Relaxed structures: F-43m InSb(110) on Pnma Sb2S3(100)

3 cells of InSb(110) on 2 of Sb2S3(100), with [1-1-2] along [010]; the film is strained by −0.8% and −4.0% in the plane and +2.1% along its normal. The learned potential PET-MAD placed the film on the substrate, for up to three pairs of terminations. DFT then relaxed up to 6 Å on each side of the interface, with the rest of the substrate held and the rest of the film rigid, and the same atoms of each slab alone.

The interface (30 In, 48 S and 62 Sb atoms), relaxed in r2SCAN+rVV10:
140
Lattice="7.6777 0 0 0 11.2201 0 0 0 60.48" pbc="T T F"
S 0.951 2.081 7.248
S 4.79 2.081 7.248
Sb 2.872 0.428 7.937
Sb 6.71 0.428 7.937
S 2.871 4.945 7.989
S 6.71 4.945 7.989
S 0.956 9.772 9.065
S 4.794 9.772 9.065
Sb 0.952 3.829 9.176
Sb 4.791 3.829 9.176
Sb 2.875 7.598 9.925
Sb 6.714 7.598 9.925
S 2.875 1.307 10.208
S 6.713 1.307 10.208
S 0.954 6.249 10.96
S 4.793 6.249 10.96
Sb 0.949 10.801 11.3
Sb 4.788 10.801 11.3
S 2.873 9.023 11.976
S 6.712 9.023 11.976
S 0.96 3.47 12.978
S 4.799 3.47 12.978
Sb 2.879 5.224 13.631
Sb 6.718 5.224 13.631
S 2.879 0.681 13.902
S 6.718 0.681 13.902
S 0.96 6.979 14.751
S 4.799 6.979 14.751
Sb 0.96 1.948 14.996
Sb 4.799 1.948 14.996
Sb 2.879 9.272 15.652
Sb 6.718 9.272 15.652
S 2.879 4.241 15.896
S 6.718 4.241 15.896
S 0.96 10.539 16.745
S 4.799 10.539 16.745
Sb 0.96 5.997 17.017
Sb 4.799 5.997 17.017
S 2.879 7.751 17.669
S 6.718 7.751 17.669
S 0.96 2.14 18.7
S 4.799 2.14 18.7
Sb 2.879 0.387 19.352
Sb 6.718 0.387 19.352
S 2.879 4.929 19.624
S 6.718 4.929 19.624
S 0.96 9.851 20.473
S 4.799 9.851 20.473
Sb 0.96 3.662 20.717
Sb 4.799 3.662 20.717
Sb 2.879 7.558 21.373
Sb 6.718 7.558 21.373
S 2.879 1.369 21.618
S 6.718 1.369 21.618
S 0.96 6.291 22.467
S 4.799 6.291 22.467
Sb 0.96 10.834 22.738
Sb 4.799 10.834 22.738
S 2.879 9.08 23.391
S 6.718 9.08 23.391
S 1.028 3.493 24.431
S 4.737 3.49 24.404
Sb 2.874 5.239 25.114
Sb 6.732 5.331 25.147
S 6.741 0.787 25.346
S 2.858 0.648 25.356
S 4.85 7 26.225
S 0.913 6.919 26.306
Sb 0.909 2.072 26.476
Sb 4.864 2.097 26.45
Sb 2.889 9.786 26.898
Sb 6.782 9.355 27.06
S 6.699 4.067 27.279
S 2.899 4.256 27.383
S 4.833 10.595 28.181
S 1 10.621 28.293
Sb 4.765 6.04 28.5
Sb 0.87 6.059 28.649
S 6.722 7.887 29.104
S 2.846 7.512 29.331
Sb 1.155 2.454 31.382
Sb 3.911 10.08 31.526
Sb 6.271 6.006 31.641
In 3.788 7.334 32.033
In 1.378 10.994 32.182
In 6.393 3.333 32.361
In 2.094 3.264 33.978
Sb 2.291 6.085 34.083
In 7.329 6.989 34.08
Sb 7.404 9.809 34.115
In 4.75 10.693 34.103
Sb 4.706 2.262 34.251
Sb 1 2.341 36.469
In 6.062 3.279 36.469
Sb 6.119 6.081 36.469
In 3.503 7.019 36.469
Sb 3.56 9.821 36.469
In 0.944 10.759 36.469
Sb 4.839 2.341 38.824
In 2.224 3.279 38.824
Sb 2.28 6.081 38.824
In 7.342 7.019 38.824
Sb 7.399 9.821 38.824
In 4.783 10.759 38.824
Sb 1 2.341 41.179
In 6.062 3.279 41.18
Sb 6.119 6.081 41.179
In 3.503 7.019 41.18
Sb 3.56 9.821 41.179
In 0.944 10.759 41.18
Sb 4.839 2.341 43.534
In 2.224 3.279 43.535
Sb 2.28 6.081 43.534
In 7.342 7.019 43.535
Sb 7.399 9.821 43.534
In 4.783 10.759 43.535
Sb 1 2.341 45.89
In 6.062 3.279 45.89
Sb 6.119 6.081 45.89
In 3.503 7.019 45.89
Sb 3.56 9.821 45.89
In 0.944 10.759 45.89
Sb 4.839 2.341 48.245
In 2.224 3.279 48.245
Sb 2.28 6.081 48.245
In 7.342 7.019 48.245
Sb 7.399 9.821 48.245
In 4.783 10.759 48.245
Sb 0.963 2.32 50.558
Sb 6.081 6.06 50.558
Sb 3.522 9.8 50.558
In 6.008 3.246 50.667
In 3.449 6.986 50.667
In 0.89 10.726 50.667
In 2.615 3.572 52.408
In 0.056 7.312 52.408
In 5.174 11.053 52.408
Sb 5.035 2.487 53.24
Sb 2.476 6.227 53.24
Sb 7.594 9.967 53.24

The strained slab of F-43m InSb(110) alone (30 In and 30 Sb atoms), relaxed in r2SCAN+rVV10:
60
Lattice="7.6777 0 0 0 11.2201 0 0 0 35.84" pbc="T T F"
Sb 1.2 2.476 7.023
Sb 6.319 6.216 7.023
Sb 3.76 9.957 7.023
In 6.448 3.553 7.858
In 3.889 7.293 7.858
In 1.33 11.033 7.858
In 2.152 3.238 9.593
In 7.27 6.978 9.593
In 4.711 10.718 9.593
Sb 4.79 2.315 9.725
Sb 2.231 6.055 9.725
Sb 7.35 9.795 9.725
Sb 0.989 2.359 12.031
In 6.051 3.296 12.032
Sb 6.107 6.099 12.031
In 3.492 7.036 12.032
Sb 3.548 9.839 12.031
In 0.933 10.776 12.032
Sb 4.828 2.359 14.387
In 2.212 3.296 14.387
Sb 2.268 6.099 14.387
In 7.331 7.036 14.387
Sb 7.387 9.839 14.387
In 4.771 10.776 14.387
Sb 0.989 2.359 16.742
In 6.051 3.296 16.742
Sb 6.107 6.099 16.742
In 3.492 7.036 16.742
Sb 3.548 9.839 16.742
In 0.933 10.776 16.742
Sb 4.828 2.359 19.097
In 2.212 3.296 19.098
Sb 2.268 6.099 19.097
In 7.331 7.036 19.098
Sb 7.387 9.839 19.097
In 4.771 10.776 19.098
Sb 0.989 2.359 21.453
In 6.051 3.296 21.453
Sb 6.107 6.099 21.453
In 3.492 7.036 21.453
Sb 3.548 9.839 21.453
In 0.933 10.776 21.453
Sb 4.828 2.359 23.808
In 2.212 3.296 23.808
Sb 2.268 6.099 23.808
In 7.331 7.036 23.808
Sb 7.387 9.839 23.808
In 4.771 10.776 23.808
Sb 0.951 2.337 26.12
Sb 6.07 6.077 26.12
Sb 3.51 9.817 26.12
In 5.997 3.264 26.23
In 3.438 7.003 26.23
In 0.878 10.744 26.23
In 2.603 3.59 27.971
In 0.044 7.33 27.971
In 5.163 11.07 27.971
Sb 5.024 2.504 28.803
Sb 2.464 6.245 28.803
Sb 7.583 9.985 28.803
